Relaxed crystal structures

Co3IrB4 (Pm), relaxed in r2SCAN:
{"group": "Pm", "cell": {"a": 3.945, "b": 3.14, "c": 5.334, "beta": 91.29}, "sites": [["Ir", "1a", 0, 0, 0], ["Co", "1a", 0.2529, 0, 0.4946], ["Co", "1b", 0.5041, 0.5, 0.1521], ["Co", "1b", 0.7553, 0.5, 0.6305], ["B", "1a", 0.5049, 0, 0.8378], ["B", "1a", 0.7442, 0, 0.3617], ["B", "1b", 0.2697, 0.5, 0.7759], ["B", "1b", 1.0017, 0.5, 0.3004]]}
